Relaxed point defects in VTi2C3 (Immm)

Each is one defect in a periodic cell, named by the atoms that it adds and removes. Nearby atoms may have rearranged, and its site needn't be the most stable one. Unless it was free, the lattice is the bulk crystal's, which may come from another functional.

Cu in place of one Ti atom (C48CuTi31V16), relaxed in r2SCAN:
96
Lattice="6.027 0 -8.5168 6.027 0 8.5168 -6.027 -9.0525 0" pbc="T T T"
C 0 -9.038 -6.395
Ti 1.497 -7.524 -6.405
C 3.001 -6 -6.395
V 4.508 -4.521 -6.4
C 3.017 -3.052 -6.388
Ti 4.52 -1.504 -6.389
V 0 -9.044 -4.269
C -1.507 -7.581 -4.257
C 1.507 -7.581 -4.257
Ti 3.013 -6.041 -4.258
C 4.52 -4.527 -4.269
Ti 3.013 -3.02 -4.258
Ti 6.027 -3.016 -4.268
C 4.521 -1.471 -4.261
C 7.533 -1.471 -4.261
V 3.013 0 -4.258
Ti 0 -6.039 -4.233
C 1.507 -4.527 -4.248
Ti -1.512 -7.546 -2.123
Ti 1.512 -7.546 -2.123
Ti 4.53 -7.524 -2.111
C 0 -6 -2.127
C 3.026 -6 -2.122
C 6.027 -5.971 -2.149
V 1.519 -4.521 -2.116
V 4.539 -4.534 -2.13
V 7.515 -4.534 -2.13
C 3.01 -3.052 -2.129
C 6.027 -3.063 -2.13
C 0 -3.049 -2.125
Ti 1.507 -1.504 -2.128
Ti 4.522 -1.52 -2.135
Ti 7.532 -1.52 -2.135
C 3.016 -0.001 -2.131
C 6.027 -0.004 -2.127
C 9.038 -0.001 -2.131
V 6.027 -9.013 0
C -4.503 -7.618 0
C -1.509 -7.579 0
C 1.509 -7.579 0
C 4.503 -7.618 0
Ti -3.042 -6.041 0
Ti 0 -6.045 0
Ti 3.042 -6.041 0
Cu 6.027 -6.045 0
C -1.509 -4.526 0
C 1.509 -4.526 0
C 4.514 -4.506 0
C 7.54 -4.506 0
Ti 0 -3.007 0
Ti 3.006 -3.01 0
Ti 6.027 -3.046 0
Ti 9.048 -3.01 0
C 1.515 -1.478 0
C 4.517 -1.471 0
C 7.537 -1.471 0
C 10.538 -1.478 0
V 3.04 -0.019 0
V 6.027 -0.017 0
V 9.014 -0.019 0
Ti -1.512 -7.546 2.123
Ti 1.512 -7.546 2.123
Ti 4.53 -7.524 2.111
C 0 -6 2.127
C 3.026 -6 2.122
C 6.027 -5.971 2.149
V 1.519 -4.521 2.116
V 4.539 -4.534 2.13
V 7.515 -4.534 2.13
C 3.01 -3.052 2.129
C 6.027 -3.063 2.13
C 0 -3.049 2.125
Ti 1.507 -1.504 2.128
Ti 4.522 -1.52 2.135
Ti 7.532 -1.52 2.135
C 3.016 -0.001 2.131
C 6.027 -0.004 2.127
C 9.038 -0.001 2.131
Ti 0 -6.039 4.233
C 1.507 -4.527 4.248
V 0 -9.044 4.269
C -1.507 -7.581 4.257
C 1.507 -7.581 4.257
Ti 3.013 -6.041 4.258
C 4.52 -4.527 4.269
Ti 3.013 -3.02 4.258
Ti 6.027 -3.016 4.268
C 4.521 -1.471 4.261
C 7.533 -1.471 4.261
V 3.013 0 4.258
C 0 -9.038 6.395
Ti 1.497 -7.524 6.405
C 3.001 -6 6.395
V 4.508 -4.521 6.4
C 3.017 -3.052 6.388
Ti 4.52 -1.504 6.389

Cu in place of one V atom (C48CuTi32V15), relaxed in r2SCAN:
96
Lattice="6.027 0 -8.5168 6.027 0 8.5168 -6.027 -9.0525 0" pbc="T T T"
Ti 1.497 -7.555 -6.381
C 3.014 -5.997 -6.386
V 1.506 -4.543 -6.382
V 4.521 -4.51 -6.382
C 3.013 -3.056 -6.386
Ti 4.53 -1.498 -6.381
C 6.027 0 -6.268
Ti 0 -6.041 -4.254
Ti 3.013 -6.041 -4.258
C 1.505 -4.526 -4.258
C 4.522 -4.526 -4.258
Ti 3.013 -3.011 -4.258
Ti 6.027 -3.011 -4.254
V 3.013 0 -4.258
C -1.511 -7.578 -4.245
C 1.511 -7.578 -4.245
C 4.516 -1.474 -4.245
C 7.538 -1.474 -4.245
V 6.027 0 -4.21
Ti 4.53 -7.555 -2.135
Ti -1.512 -7.533 -2.119
Ti 1.512 -7.533 -2.119
C 0 -5.991 -2.127
C 3.013 -5.997 -2.131
C 6.027 -6.011 -2.129
V 1.506 -4.51 -2.135
V 4.521 -4.543 -2.135
C 3.014 -3.056 -2.131
C 6.027 -3.062 -2.127
C 0 -3.041 -2.129
Ti 1.497 -1.498 -2.135
Ti 4.515 -1.519 -2.119
Ti 7.539 -1.519 -2.119
C 3.006 0 -2.128
C 6.027 0 -2.121
C 9.048 0 -2.128
C -4.478 -7.565 0
C -1.5 -7.571 0
C 1.5 -7.571 0
C 4.478 -7.565 0
Ti 6.027 -6.072 0
Ti -2.999 -6.028 0
Ti 0 -6.024 0
Ti 2.999 -6.028 0
C -1.508 -4.52 0
C 1.508 -4.52 0
C 4.519 -4.533 0
C 7.535 -4.533 0
Ti 0 -2.98 0
Ti 3.028 -3.024 0
Ti 6.027 -3.029 0
Ti 9.026 -3.024 0
C 1.549 -1.488 0
C 4.527 -1.482 0
C 7.527 -1.482 0
C 10.505 -1.488 0
Cu 0 0 0
V 2.973 0 0
V 6.027 0 0
V 9.081 0 0
Ti 4.53 -7.555 2.135
Ti -1.512 -7.533 2.119
Ti 1.512 -7.533 2.119
C 0 -5.991 2.127
C 3.013 -5.997 2.131
C 6.027 -6.011 2.129
V 1.506 -4.51 2.135
V 4.521 -4.543 2.135
C 3.014 -3.056 2.131
C 6.027 -3.062 2.127
C 0 -3.041 2.129
Ti 1.497 -1.498 2.135
Ti 4.515 -1.519 2.119
Ti 7.539 -1.519 2.119
C 3.006 0 2.128
C 6.027 0 2.121
C 9.048 0 2.128
C -1.511 -7.578 4.245
C 1.511 -7.578 4.245
C 4.516 -1.474 4.245
C 7.538 -1.474 4.245
V 6.027 0 4.21
Ti 0 -6.041 4.254
Ti 3.013 -6.041 4.258
C 1.505 -4.526 4.258
C 4.522 -4.526 4.258
Ti 3.013 -3.011 4.258
Ti 6.027 -3.011 4.254
V 3.013 0 4.258
C 6.027 0 6.268
Ti 1.497 -7.555 6.381
C 3.014 -5.997 6.386
V 1.506 -4.543 6.382
V 4.521 -4.51 6.382
C 3.013 -3.056 6.386
Ti 4.53 -1.498 6.381

Cu in place of one C atom (C47CuTi32V16), relaxed in r2SCAN:
96
Lattice="6.027 0 -8.5168 6.027 0 8.5168 -6.027 -9.0525 0" pbc="T T T"
V 6.027 0.001 -8.512
Ti 1.61 -7.672 -6.388
C 3.018 -5.99 -6.388
V 1.737 -4.367 -6.388
C 3.044 -3.022 -6.388
Ti 4.538 -1.528 -6.388
C 6.027 -0.003 -6.388
C -1.506 -7.581 -4.254
C 1.506 -7.581 -4.254
Ti 3.001 -6.039 -4.267
C 1.515 -4.529 -4.274
C 4.525 -1.477 -4.251
C 7.529 -1.477 -4.251
V 6.027 0.001 -4.264
C 4.53 -4.527 -4.249
Ti 3.03 -2.997 -4.23
Ti 6.027 -3.017 -4.245
V 3.002 -0.005 -4.218
V 9.052 -0.005 -4.218
Ti 0 -6.066 -4.072
C 6.027 -6.011 -2.159
Ti -1.517 -7.556 -2.11
Ti 1.517 -7.556 -2.11
Ti 4.51 -7.556 -2.148
C 0 -6.011 -2.099
C 3.013 -5.996 -2.129
V 1.524 -4.519 -2.114
V 4.503 -4.519 -2.144
C 0 -3.055 -2.133
C 3.013 -3.057 -2.129
C 6.027 -3.055 -2.126
Ti 1.499 -1.518 -2.133
Ti 4.528 -1.518 -2.126
Ti 7.526 -1.518 -2.126
C 3.013 -0.002 -2.129
C 6.027 -0.012 -2.119
C 9.04 -0.002 -2.129
Ti 6.027 -6.066 -0.186
C -4.521 -7.581 -0.004
C -1.505 -7.584 -0.002
C 1.505 -7.584 -0.002
C 4.521 -7.581 -0.004
Ti -3.026 -6.039 0.009
Ti 0 -6.045 0
Ti 3.026 -6.039 0.009
C -1.497 -4.527 -0.009
C 1.497 -4.527 -0.009
C 4.512 -4.529 0.016
C 7.542 -4.529 0.016
Ti 0 -3.017 -0.013
Ti 2.997 -2.997 -0.029
Ti 6.027 -3.036 0.022
Ti 9.057 -2.997 -0.029
C 1.502 -1.477 -0.007
C 4.523 -1.469 -0.005
C 7.531 -1.469 -0.005
C 10.552 -1.477 -0.007
V 3.025 -0.005 -0.04
V 6.027 -0.007 -0.011
V 9.029 -0.005 -0.04
Ti 4.417 -7.672 2.129
Ti -1.488 -7.542 2.129
Ti 1.488 -7.542 2.129
C 0 -6.001 2.129
C 3.009 -5.99 2.129
Cu 6.027 -5.856 2.129
V -1.45 -4.538 2.129
V 1.45 -4.538 2.129
V 4.29 -4.367 2.129
C 0 -3.052 2.129
C 6.027 -3.07 2.129
C 2.983 -3.022 2.129
Ti 1.489 -1.528 2.129
Ti 4.53 -1.485 2.129
Ti 7.524 -1.485 2.129
C 3.024 -0.009 2.129
C 6.027 -0.006 2.129
C 9.03 -0.009 2.129
Ti 3.026 -6.039 4.25
C 4.512 -4.529 4.242
Ti 6.027 -3.036 4.236
C -1.505 -7.584 4.26
C 1.505 -7.584 4.26
Ti 0 -6.045 4.259
C 1.497 -4.527 4.268
Ti 2.997 -2.997 4.287
C 4.523 -1.469 4.263
C 7.531 -1.469 4.263
V 6.027 -0.007 4.27
Ti 1.517 -7.556 6.369
C 3.013 -5.996 6.388
V 1.524 -4.519 6.373
V 4.503 -4.519 6.403
C 3.013 -3.057 6.388
Ti 4.528 -1.518 6.384
C 6.027 -0.012 6.377
